Relaxed structures from a DFT study of Cl at the coincidence interface of Ru(0001) with Si-terminated 3C-SiC(111)

They can include metastable forms and reference structures, such as a clean host or a free molecule. Learned potentials proposed many of the starting structures, and made any amorphous part.

A periodic cell (C36ClRu83Si36), relaxed in r2SCAN with the first 30 atoms held:
156
Lattice="8.1126 4.6838 0 -8.1126 4.6838 0 0 0 25.0647" pbc="T T T"
Si 0.049 0.054 21.236
Si -2.673 1.611 21.236
Si 2.736 1.611 21.236
Si -5.365 3.158 21.236
Si 0.044 3.159 21.236
Si 5.453 3.158 21.236
Si -2.655 4.737 21.236
Si 2.754 4.737 21.236
Si 0.032 6.295 21.236
C 0.943 1.608 21.711
C -1.761 6.291 21.711
C 3.647 6.291 21.711
C -1.761 3.169 21.886
C 3.648 3.169 21.886
C -4.466 4.73 21.921
C 0.943 4.73 21.921
C 6.351 4.73 21.921
C 0.943 7.853 21.886
Ru -1.768 1.61 23.75
Ru 0.943 1.608 23.803
Ru -5.817 3.943 23.75
Ru -0.408 3.943 23.75
Ru 5 3.943 23.75
Ru -3.108 3.953 23.75
Ru 2.301 3.953 23.75
Ru -4.472 6.295 23.75
Ru -1.761 6.291 23.803
Ru 0.937 6.294 23.75
Ru 3.647 6.291 23.803
Ru -0.404 8.637 23.75
Ru -3.101 2.392 0.763
Ru -0.417 2.39 0.759
Ru 2.306 2.393 0.763
Ru -7.165 4.715 0.763
Ru -4.463 4.728 0.766
Ru -1.755 4.714 0.759
Ru 0.943 4.726 0.764
Ru 3.653 4.715 0.762
Ru 6.354 4.727 0.767
Ru -3.122 7.073 0.762
Ru -0.397 7.075 0.763
Ru 2.287 7.073 0.762
Ru -1.756 1.601 2.882
Ru 0.951 1.6 2.895
Ru -5.81 3.942 2.882
Ru -3.106 3.945 2.878
Ru -0.402 3.942 2.9
Ru 2.303 3.945 2.879
Ru 5.007 3.941 2.882
Ru -4.461 6.285 2.883
Ru -1.754 6.284 2.894
Ru 0.949 6.283 2.881
Ru 3.656 6.285 2.895
Ru -0.403 8.625 2.882
Ru -3.1 2.38 5.032
Ru -0.405 2.378 5.013
Ru 2.31 2.379 5.03
Ru -7.161 4.71 5.018
Ru -4.457 4.719 5.029
Ru -1.755 4.716 5.016
Ru 0.951 4.719 5.025
Ru 3.659 4.717 5.017
Ru 6.359 4.716 5.028
Ru -3.107 7.065 5.02
Ru -0.398 7.061 5.033
Ru 2.304 7.064 5.017
Ru 0.958 1.593 7.141
Ru 2.31 3.936 7.147
Ru -1.745 1.597 7.153
Ru -5.804 3.937 7.157
Ru -3.096 3.935 7.158
Ru -0.403 3.948 7.164
Ru 5.008 3.938 7.165
Ru -4.445 6.286 7.165
Ru -1.751 6.271 7.16
Ru 0.962 6.278 7.152
Ru 3.668 6.278 7.166
Ru -0.401 8.605 7.163
Ru -0.384 2.375 9.198
Ru -7.157 4.706 9.246
Ru 0.947 4.732 9.234
Ru -3.082 2.383 9.292
Ru 2.289 2.375 9.262
Ru -4.454 4.727 9.253
Ru -1.736 4.72 9.288
Ru 3.661 4.726 9.269
Ru 6.369 4.715 9.254
Ru -0.4 7.022 9.29
Ru -3.086 7.059 9.283
Ru 2.33 7.051 9.255
Ru -5.777 3.87 11.321
Ru 5.036 3.914 11.328
Ru -3.136 3.999 11.338
Ru 2.353 3.988 11.34
Ru -4.489 6.285 11.344
Ru 0.939 6.319 11.349
Ru -0.369 8.661 11.333
Ru 1.056 1.453 11.374
Ru -1.788 1.572 11.363
Ru 3.68 6.278 11.43
Ru -1.773 6.321 11.46
Cl -0.155 3.418 11.88
Si -0.005 0.018 13.67
Si -2.618 1.606 13.66
Si 2.792 1.627 13.671
Si -5.401 3.229 13.66
Si 5.412 3.236 13.66
Si -2.729 4.715 13.659
Si 2.714 4.693 13.651
Si 0.093 6.33 13.658
Si 0.014 3.206 14.01
C -1.77 6.308 14.207
C 3.637 6.304 14.222
C 0.937 1.614 14.293
C -1.789 3.189 14.394
C 3.64 3.184 14.371
C -4.487 4.745 14.381
C 6.34 4.741 14.381
C 0.934 4.755 14.395
C 0.938 7.876 14.374
Si 0.945 1.6 16.229
Si 3.643 3.18 16.232
Si -4.476 4.741 16.239
Si 6.342 4.737 16.238
Si -1.768 6.303 16.17
Si 3.641 6.299 16.175
Si 0.936 7.865 16.235
Si -1.79 3.179 16.263
Si 0.945 4.755 16.264
C -0.859 1.617 16.847
C -3.587 3.165 16.843
C 1.836 3.169 16.847
C -0.876 4.752 16.838
C 4.534 4.75 16.835
C -3.556 6.301 16.83
C 1.855 6.308 16.84
C -0.872 7.848 16.832
C -6.278 4.741 16.855
Si -0.858 1.613 18.733
Si -3.576 3.165 18.731
Si 1.839 3.168 18.732
Si -6.276 4.74 18.736
Si -0.87 4.745 18.729
Si 4.539 4.744 18.724
Si -3.557 6.298 18.722
Si 1.852 6.299 18.73
Si -0.869 7.848 18.723
C 0.026 0.035 19.34
C -2.65 1.61 19.34
C 2.763 1.61 19.339
C -5.377 3.19 19.345
C 0.031 3.192 19.34
C 5.439 3.19 19.337
C -2.679 4.72 19.338
C 2.732 4.722 19.34
C 0.057 6.294 19.338

A periodic cell (C36ClRu83Si36), relaxed in r2SCAN with the first 30 atoms held:
156
Lattice="8.1126 4.6838 0 -8.1126 4.6838 0 0 0 25.0647" pbc="T T T"
Si 0.049 0.054 21.236
Si -2.673 1.611 21.236
Si 2.736 1.611 21.236
Si -5.365 3.158 21.236
Si 0.044 3.159 21.236
Si 5.453 3.158 21.236
Si -2.655 4.737 21.236
Si 2.754 4.737 21.236
Si 0.032 6.295 21.236
C 0.943 1.608 21.711
C -1.761 6.291 21.711
C 3.647 6.291 21.711
C -1.761 3.169 21.886
C 3.648 3.169 21.886
C -4.466 4.73 21.921
C 0.943 4.73 21.921
C 6.351 4.73 21.921
C 0.943 7.853 21.886
Ru -1.768 1.61 23.75
Ru 0.943 1.608 23.803
Ru -5.817 3.943 23.75
Ru -0.408 3.943 23.75
Ru 5 3.943 23.75
Ru -3.108 3.953 23.75
Ru 2.301 3.953 23.75
Ru -4.472 6.295 23.75
Ru -1.761 6.291 23.803
Ru 0.937 6.294 23.75
Ru 3.647 6.291 23.803
Ru -0.404 8.637 23.75
Ru -3.106 2.396 0.762
Ru -0.418 2.391 0.761
Ru 2.301 2.396 0.759
Ru -7.168 4.721 0.76
Ru -4.467 4.731 0.768
Ru -1.76 4.72 0.762
Ru 0.943 4.73 0.769
Ru 3.649 4.719 0.762
Ru 6.351 4.731 0.768
Ru -3.124 7.075 0.762
Ru -0.401 7.08 0.761
Ru 2.285 7.076 0.761
Ru -1.763 1.608 2.88
Ru 0.943 1.607 2.913
Ru -0.41 3.949 2.882
Ru 5 3.95 2.881
Ru -5.819 3.95 2.881
Ru -3.115 3.954 2.88
Ru 2.293 3.951 2.88
Ru -4.469 6.292 2.882
Ru -1.762 6.292 2.897
Ru 0.94 6.29 2.881
Ru 3.645 6.292 2.898
Ru -0.41 8.637 2.882
Ru -3.115 2.392 5.02
Ru -0.419 2.393 5.018
Ru 2.297 2.393 5.018
Ru -7.176 4.722 5.021
Ru -4.467 4.731 5.035
Ru -1.768 4.731 5.017
Ru 0.939 4.731 5.038
Ru 3.648 4.729 5.02
Ru 6.348 4.732 5.034
Ru -3.116 7.079 5.017
Ru -0.41 7.073 5.019
Ru 2.289 7.072 5.02
Ru -1.766 1.602 7.15
Ru -5.816 3.949 7.144
Ru 2.293 3.952 7.15
Ru -4.454 6.294 7.146
Ru 0.935 1.613 7.152
Ru -3.122 3.948 7.164
Ru -0.421 3.964 7.15
Ru 5.002 3.958 7.171
Ru -1.763 6.297 7.165
Ru 0.942 6.29 7.165
Ru 3.645 6.288 7.162
Ru -0.42 8.624 7.163
Ru -0.422 2.425 9.212
Ru 2.295 2.413 9.204
Ru -7.183 4.723 9.227
Ru -3.125 2.395 9.268
Ru -4.472 4.75 9.262
Ru -1.78 4.745 9.27
Ru 0.931 4.71 9.288
Ru 3.655 4.726 9.27
Ru 6.369 4.742 9.307
Ru 2.3 7.045 9.254
Ru -3.1 7.08 9.277
Ru -0.409 7.057 9.276
Cl 1.243 1.125 11.324
Ru -1.846 1.652 11.351
Ru -5.724 3.783 11.357
Ru -0.403 3.906 11.352
Ru 5.033 3.901 11.368
Ru -3.095 4.004 11.353
Ru 2.344 4.038 11.353
Ru 3.677 6.237 11.391
Ru -4.537 6.319 11.381
Ru -1.742 6.279 11.43
Ru 0.897 6.282 11.352
Ru -0.413 8.646 11.406
Si -2.611 1.605 13.685
Si -5.385 3.211 13.693
Si 0.019 3.205 13.668
Si 5.432 3.221 13.684
Si -2.684 4.682 13.68
Si 2.723 4.69 13.686
Si -5.283 6.311 13.745
Si 0.101 6.282 13.676
Si -0.012 9.353 13.745
C 0.951 1.598 14.243
C -1.757 6.291 14.226
C 3.649 6.293 14.246
C -1.759 3.168 14.379
C 3.663 3.187 14.401
C -4.456 4.728 14.39
C 0.946 4.725 14.38
C 6.336 4.733 14.408
C 0.945 7.842 14.386
Si 0.945 1.607 16.18
Si -1.759 3.168 16.24
Si -4.461 4.727 16.25
Si 0.946 4.727 16.24
Si -1.758 6.291 16.182
Si 3.649 6.291 16.192
Si 0.946 7.848 16.248
Si 3.653 3.176 16.258
Si 6.347 4.734 16.261
C -0.845 1.61 16.845
C -3.566 3.156 16.845
C 1.842 3.157 16.843
C -6.273 4.738 16.843
C -0.865 4.741 16.837
C -3.547 6.292 16.842
C 1.859 6.289 16.844
C -0.865 7.84 16.842
C 4.541 4.745 16.857
Si -0.849 1.61 18.728
Si -3.566 3.16 18.729
Si 1.841 3.16 18.727
Si -6.272 4.737 18.727
Si -0.863 4.738 18.725
Si 4.544 4.74 18.736
Si -3.552 6.292 18.728
Si 1.855 6.29 18.729
Si -0.863 7.843 18.728
C 0.031 0.031 19.341
C -2.642 1.606 19.345
C 2.766 1.605 19.341
C -5.373 3.185 19.343
C 0.036 3.187 19.342
C 5.444 3.186 19.343
C -2.672 4.715 19.341
C 2.734 4.714 19.345
C 0.061 6.289 19.341

A periodic cell (C36ClRu83Si36), relaxed in r2SCAN with the first 30 atoms held:
156
Lattice="8.1126 4.6838 0 -8.1126 4.6838 0 0 0 25.0647" pbc="T T T"
Si 0.049 0.054 21.236
Si -2.673 1.611 21.236
Si 2.736 1.611 21.236
Si -5.365 3.158 21.236
Si 0.044 3.159 21.236
Si 5.453 3.158 21.236
Si -2.655 4.737 21.236
Si 2.754 4.737 21.236
Si 0.032 6.295 21.236
C 0.943 1.608 21.711
C -1.761 6.291 21.711
C 3.647 6.291 21.711
C -1.761 3.169 21.886
C 3.648 3.169 21.886
C -4.466 4.73 21.921
C 0.943 4.73 21.921
C 6.351 4.73 21.921
C 0.943 7.853 21.886
Ru -1.768 1.61 23.75
Ru 0.943 1.608 23.803
Ru -5.817 3.943 23.75
Ru -0.408 3.943 23.75
Ru 5 3.943 23.75
Ru -3.108 3.953 23.75
Ru 2.301 3.953 23.75
Ru -4.472 6.295 23.75
Ru -1.761 6.291 23.803
Ru 0.937 6.294 23.75
Ru 3.647 6.291 23.803
Ru -0.404 8.637 23.75
Ru -3.106 2.398 0.763
Ru -0.423 2.395 0.77
Ru 2.302 2.398 0.76
Ru -7.169 4.721 0.761
Ru -4.465 4.732 0.771
Ru -1.761 4.721 0.764
Ru 0.941 4.731 0.767
Ru 3.646 4.72 0.767
Ru 6.352 4.734 0.767
Ru -3.125 7.078 0.768
Ru -0.402 7.085 0.766
Ru 2.283 7.078 0.767
Ru -1.767 1.612 2.892
Ru 0.939 1.612 2.906
Ru -5.821 3.954 2.886
Ru -3.117 3.956 2.901
Ru -0.414 3.954 2.892
Ru 2.287 3.954 2.898
Ru 4.995 3.954 2.888
Ru -4.47 6.296 2.886
Ru -1.767 6.296 2.901
Ru 0.937 6.297 2.887
Ru 3.642 6.298 2.901
Ru -0.414 8.643 2.899
Ru -3.117 2.395 5.032
Ru -0.42 2.399 5.049
Ru 2.294 2.397 5.027
Ru -7.177 4.733 5.028
Ru -1.768 4.737 5.032
Ru 0.933 4.742 5.041
Ru 3.636 4.734 5.029
Ru 6.341 4.739 5.042
Ru -3.122 7.081 5.026
Ru -0.414 7.083 5.032
Ru 2.286 7.082 5.024
Ru -4.473 4.738 5.054
Ru 0.923 1.623 7.123
Ru -1.759 1.638 7.155
Ru -0.434 3.948 7.155
Ru -5.831 3.957 7.162
Ru -3.118 3.95 7.178
Ru 2.273 3.954 7.171
Ru 4.974 3.959 7.165
Ru -4.464 6.308 7.161
Ru -1.773 6.311 7.172
Ru 0.937 6.316 7.166
Ru 3.63 6.301 7.17
Ru -0.424 8.648 7.175
Ru -3.16 2.406 9.285
Ru 2.303 2.393 9.261
Ru -7.186 4.734 9.27
Ru -4.489 4.75 9.276
Ru 6.317 4.705 9.265
Ru -1.802 4.763 9.287
Ru 0.95 4.778 9.266
Ru 3.635 4.758 9.285
Ru -3.118 7.091 9.31
Ru -0.426 7.07 9.299
Ru 2.288 7.086 9.304
Cl -0.099 2.241 10.005
Ru -3.12 4.003 11.342
Ru -1.852 1.59 11.388
Ru -5.787 3.942 11.373
Ru 5.009 3.948 11.365
Ru -0.391 4.038 11.413
Ru 2.314 4.011 11.351
Ru -4.499 6.29 11.352
Ru 0.893 6.302 11.365
Ru -0.419 8.662 11.352
Ru -1.768 6.309 11.463
Ru 3.636 6.296 11.45
Ru 0.999 1.579 11.963
Si -2.605 1.587 13.674
Si -5.384 3.205 13.667
Si 0.015 3.239 13.704
Si 5.435 3.207 13.666
Si -2.677 4.666 13.656
Si 2.72 4.673 13.667
Si -5.272 6.272 13.709
Si 0.1 6.269 13.67
Si 0.002 9.335 13.695
C 0.949 1.598 14.231
C -1.755 6.279 14.221
C 3.653 6.279 14.223
C -1.758 3.154 14.374
C 3.659 3.162 14.371
C -4.449 4.71 14.38
C 0.958 4.728 14.394
C 6.35 4.716 14.387
C 0.951 7.836 14.369
Si 0.952 1.598 16.178
Si -1.755 3.161 16.235
Si 3.656 3.162 16.235
Si -4.454 4.719 16.238
Si 0.951 4.726 16.246
Si 6.355 4.719 16.242
Si -1.756 6.283 16.175
Si 3.652 6.284 16.176
Si 0.949 7.842 16.234
C -0.837 1.6 16.829
C -3.563 3.147 16.836
C 1.845 3.147 16.83
C -6.268 4.734 16.828
C -0.862 4.734 16.834
C 4.545 4.735 16.835
C -3.545 6.285 16.833
C 1.865 6.287 16.838
C -0.859 7.832 16.834
Si -0.844 1.603 18.722
Si -3.564 3.155 18.724
Si 1.843 3.155 18.723
Si -6.27 4.735 18.722
Si -0.862 4.735 18.723
Si 4.546 4.734 18.724
Si -3.55 6.288 18.723
Si 1.858 6.289 18.725
Si -0.86 7.839 18.723
C 0.034 0.028 19.337
C -2.64 1.601 19.337
C 2.768 1.601 19.337
C -5.37 3.184 19.337
C 0.038 3.183 19.336
C 5.446 3.183 19.337
C -2.671 4.711 19.338
C 2.737 4.711 19.337
C 0.064 6.285 19.338

A periodic cell (C36ClRu83Si36), relaxed in r2SCAN with the first 30 atoms held:
156
Lattice="8.1126 4.6838 0 -8.1126 4.6838 0 0 0 25.0647" pbc="T T T"
Si 0.049 0.054 21.236
Si -2.673 1.611 21.236
Si 2.736 1.611 21.236
Si -5.365 3.158 21.236
Si 0.044 3.159 21.236
Si 5.453 3.158 21.236
Si -2.655 4.737 21.236
Si 2.754 4.737 21.236
Si 0.032 6.295 21.236
C 0.943 1.608 21.711
C -1.761 6.291 21.711
C 3.647 6.291 21.711
C -1.761 3.169 21.886
C 3.648 3.169 21.886
C -4.466 4.73 21.921
C 0.943 4.73 21.921
C 6.351 4.73 21.921
C 0.943 7.853 21.886
Ru -1.768 1.61 23.75
Ru 0.943 1.608 23.803
Ru -5.817 3.943 23.75
Ru -0.408 3.943 23.75
Ru 5 3.943 23.75
Ru -3.108 3.953 23.75
Ru 2.301 3.953 23.75
Ru -4.472 6.295 23.75
Ru -1.761 6.291 23.803
Ru 0.937 6.294 23.75
Ru 3.647 6.291 23.803
Ru -0.404 8.637 23.75
Ru -3.103 2.397 0.766
Ru -0.42 2.393 0.767
Ru 2.306 2.396 0.766
Ru -7.166 4.718 0.767
Ru -4.465 4.731 0.769
Ru -1.759 4.718 0.766
Ru 0.944 4.731 0.776
Ru 3.649 4.718 0.767
Ru 6.352 4.731 0.776
Ru -3.125 7.076 0.766
Ru -0.398 7.079 0.766
Ru 2.284 7.077 0.766
Ru -1.761 1.608 2.894
Ru 0.944 1.607 2.905
Ru -5.818 3.947 2.901
Ru -0.409 3.949 2.896
Ru 4.999 3.948 2.895
Ru -3.111 3.951 2.898
Ru 2.296 3.951 2.894
Ru -4.465 6.292 2.899
Ru -1.762 6.292 2.905
Ru 0.943 6.292 2.894
Ru 3.648 6.292 2.905
Ru -0.408 8.634 2.893
Ru -3.107 2.381 5.034
Ru -0.406 2.389 5.033
Ru 2.292 2.397 5.034
Ru -7.179 4.731 5.035
Ru -1.751 4.732 5.034
Ru 3.646 4.732 5.033
Ru 6.352 4.73 5.048
Ru -3.107 7.08 5.034
Ru -0.407 7.072 5.032
Ru 2.292 7.064 5.034
Ru -4.465 4.73 5.051
Ru 0.944 4.731 5.05
Ru -5.893 3.912 7.147
Ru -3.042 3.904 7.145
Ru -4.458 6.376 7.145
Ru -1.745 1.61 7.179
Ru 0.94 1.613 7.203
Ru -0.412 3.947 7.186
Ru 2.3 3.947 7.185
Ru 4.991 3.962 7.179
Ru -1.753 6.294 7.203
Ru 0.944 6.297 7.186
Ru 3.647 6.286 7.204
Ru -0.415 8.619 7.18
Cl -4.464 4.731 8.743
Ru -3.091 2.324 9.348
Ru -0.405 2.397 9.323
Ru -7.236 4.745 9.349
Ru 0.945 4.731 9.281
Ru 3.641 4.729 9.323
Ru 6.353 4.731 9.286
Ru -3.067 7.124 9.348
Ru -0.403 7.066 9.324
Ru 2.263 2.411 9.354
Ru -1.724 4.748 9.354
Ru 2.293 7.031 9.354
Ru -1.788 1.581 11.384
Ru -0.362 3.932 11.382
Ru 5.04 3.941 11.384
Ru -5.703 3.961 11.36
Ru -3.176 4.04 11.36
Ru 2.289 3.998 11.381
Ru -4.512 6.192 11.361
Ru 0.905 6.262 11.382
Ru -0.419 8.671 11.384
Ru 0.948 1.605 11.526
Ru -1.764 6.29 11.525
Ru 3.649 6.296 11.527
Si -2.606 1.601 13.678
Si 2.813 1.625 13.655
Si -5.417 3.219 13.655
Si 0.018 3.223 13.676
Si 5.426 3.222 13.678
Si -8.106 4.683 13.678
Si -2.682 4.662 13.655
Si 2.709 4.684 13.676
Si 0.098 6.284 13.676
C 0.949 1.61 14.204
C -1.763 6.284 14.204
C 3.641 6.296 14.204
C -1.758 3.165 14.37
C 3.648 3.174 14.37
C -4.466 4.73 14.355
C 0.942 4.73 14.389
C 6.351 4.73 14.389
C 0.937 7.852 14.37
Si 0.945 1.608 16.17
Si -1.76 3.168 16.23
Si 3.646 3.171 16.23
Si -4.466 4.73 16.221
Si 0.943 4.73 16.241
Si 6.351 4.73 16.241
Si -1.763 6.289 16.171
Si 3.645 6.294 16.17
Si 0.941 7.851 16.23
C -0.843 1.609 16.83
C -3.571 3.157 16.825
C 1.839 3.155 16.832
C -6.275 4.742 16.825
C -0.869 4.742 16.831
C 4.539 4.744 16.83
C -3.551 6.292 16.825
C 1.858 6.293 16.831
C -0.867 7.837 16.83
Si -0.848 1.609 18.721
Si -3.569 3.16 18.718
Si 1.84 3.159 18.721
Si -6.273 4.739 18.718
Si -0.867 4.739 18.722
Si 4.542 4.74 18.721
Si -3.554 6.291 18.718
Si 1.855 6.293 18.721
Si -0.865 7.842 18.721
C 0.03 0.031 19.335
C -2.644 1.606 19.335
C 2.765 1.605 19.336
C -5.374 3.187 19.336
C 0.034 3.187 19.337
C 5.442 3.186 19.335
C -2.675 4.715 19.336
C 2.734 4.715 19.337
C 0.061 6.289 19.337

A periodic cell (C36ClRu84Si36), relaxed in r2SCAN with the first 30 atoms held:
157
Lattice="8.1126 4.6838 0 -8.1126 4.6838 0 0 0 25.0647" pbc="T T T"
Si 0.049 0.054 21.236
Si -2.673 1.611 21.236
Si 2.736 1.611 21.236
Si -5.365 3.158 21.236
Si 0.044 3.159 21.236
Si 5.453 3.158 21.236
Si -2.655 4.737 21.236
Si 2.754 4.737 21.236
Si 0.032 6.295 21.236
C 0.943 1.608 21.711
C -1.761 6.291 21.711
C 3.647 6.291 21.711
C -1.761 3.169 21.886
C 3.648 3.169 21.886
C -4.466 4.73 21.921
C 0.943 4.73 21.921
C 6.351 4.73 21.921
C 0.943 7.853 21.886
Ru -1.768 1.61 23.75
Ru 0.943 1.608 23.803
Ru -5.817 3.943 23.75
Ru -0.408 3.943 23.75
Ru 5 3.943 23.75
Ru -3.108 3.953 23.75
Ru 2.301 3.953 23.75
Ru -4.472 6.295 23.75
Ru -1.761 6.291 23.803
Ru 0.937 6.294 23.75
Ru 3.647 6.291 23.803
Ru -0.404 8.637 23.75
Ru -3.105 2.397 0.752
Ru -0.419 2.392 0.755
Ru 2.302 2.397 0.755
Ru -7.168 4.721 0.755
Ru -4.467 4.732 0.76
Ru -1.759 4.719 0.753
Ru 0.942 4.731 0.76
Ru 3.648 4.72 0.753
Ru 6.351 4.732 0.761
Ru -3.125 7.077 0.753
Ru -0.401 7.081 0.752
Ru 2.284 7.077 0.753
Ru -1.763 1.613 2.869
Ru 0.942 1.609 2.883
Ru -5.823 3.949 2.869
Ru -0.414 3.948 2.869
Ru 4.996 3.949 2.864
Ru -3.114 3.953 2.862
Ru 2.296 3.951 2.869
Ru -4.469 6.296 2.869
Ru -1.763 6.293 2.879
Ru 0.94 6.294 2.863
Ru 3.645 6.293 2.878
Ru -0.408 8.636 2.868
Ru -3.12 2.395 4.996
Ru -0.419 2.396 5.008
Ru 2.299 2.394 5.008
Ru -7.175 4.724 5.009
Ru -4.464 4.731 4.988
Ru -1.772 4.734 4.997
Ru 0.939 4.738 4.989
Ru 3.649 4.733 4.995
Ru 6.345 4.731 4.988
Ru -3.111 7.081 4.996
Ru -0.411 7.068 4.996
Ru 2.29 7.071 4.996
Ru -1.798 1.591 7.102
Ru 0.939 1.611 7.119
Ru -5.787 3.934 7.103
Ru -3.128 3.955 7.133
Ru -0.417 4.003 7.101
Ru 2.292 3.99 7.101
Ru 5.004 3.962 7.134
Ru -4.424 6.276 7.101
Ru -1.766 6.295 7.144
Ru 0.943 6.285 7.133
Ru 3.642 6.294 7.138
Ru -0.454 8.607 7.101
Ru -0.597 2.51 9.129
Ru 2.484 2.493 9.128
Ru -7.184 4.516 9.128
Ru -3.148 2.388 9.264
Ru -4.48 4.746 9.284
Ru 0.936 4.72 9.284
Ru 6.363 4.739 9.284
Ru -1.785 4.759 9.283
Ru 3.654 4.761 9.265
Ru -0.426 7.046 9.283
Ru -3.086 7.081 9.285
Ru 2.309 7.053 9.264
Cl 0.939 1.611 10.283
Ru -1.855 1.622 11.371
Ru -5.787 3.872 11.372
Ru 5.029 3.931 11.361
Ru -3.114 3.994 11.361
Ru -0.419 3.955 11.379
Ru 2.342 4.024 11.372
Ru -4.466 6.299 11.38
Ru -1.766 6.297 11.426
Ru 0.902 6.278 11.361
Ru 3.642 6.296 11.391
Ru -0.413 8.631 11.379
Ru 0.941 1.613 12.333
Si -2.607 1.605 13.691
Si -5.396 3.222 13.69
Si 5.422 3.221 13.685
Si -2.697 4.684 13.684
Si 2.711 4.682 13.691
Si 0.096 6.288 13.684
Si -0.004 3.246 13.808
Si -5.283 6.291 13.808
Si -0.005 9.341 13.807
C -1.764 6.292 14.236
C 3.644 6.293 14.241
C 0.94 1.608 14.446
C -1.782 3.174 14.413
C 3.657 3.183 14.413
C -4.457 4.718 14.419
C 0.946 4.747 14.42
C 6.332 4.728 14.419
C 0.946 7.836 14.412
Si -1.763 6.292 16.19
Si 3.645 6.292 16.195
Si 0.941 1.609 16.277
Si -1.77 3.169 16.272
Si 3.648 3.176 16.272
Si -4.465 4.725 16.275
Si 0.946 4.736 16.275
Si 6.343 4.732 16.275
Si 0.945 7.848 16.271
C -0.859 1.61 16.881
C -3.575 3.153 16.863
C 1.843 3.167 16.881
C -6.272 4.732 16.88
C -0.87 4.744 16.853
C 4.537 4.747 16.863
C -3.55 6.293 16.853
C 1.861 6.293 16.863
C -0.868 7.84 16.853
Si -3.571 3.158 18.742
Si -0.867 4.74 18.736
Si 4.541 4.741 18.742
Si -3.554 6.292 18.736
Si 1.856 6.292 18.742
Si -0.866 7.843 18.736
Si -0.858 1.609 18.751
Si 1.843 3.167 18.751
Si -6.271 4.733 18.751
C 5.442 3.187 19.346
C -2.675 4.715 19.346
C 0.06 6.289 19.346
C 0.028 0.03 19.351
C -2.648 1.605 19.355
C 2.766 1.605 19.35
C -5.373 3.184 19.355
C 0.033 3.189 19.35
C 2.735 4.718 19.355
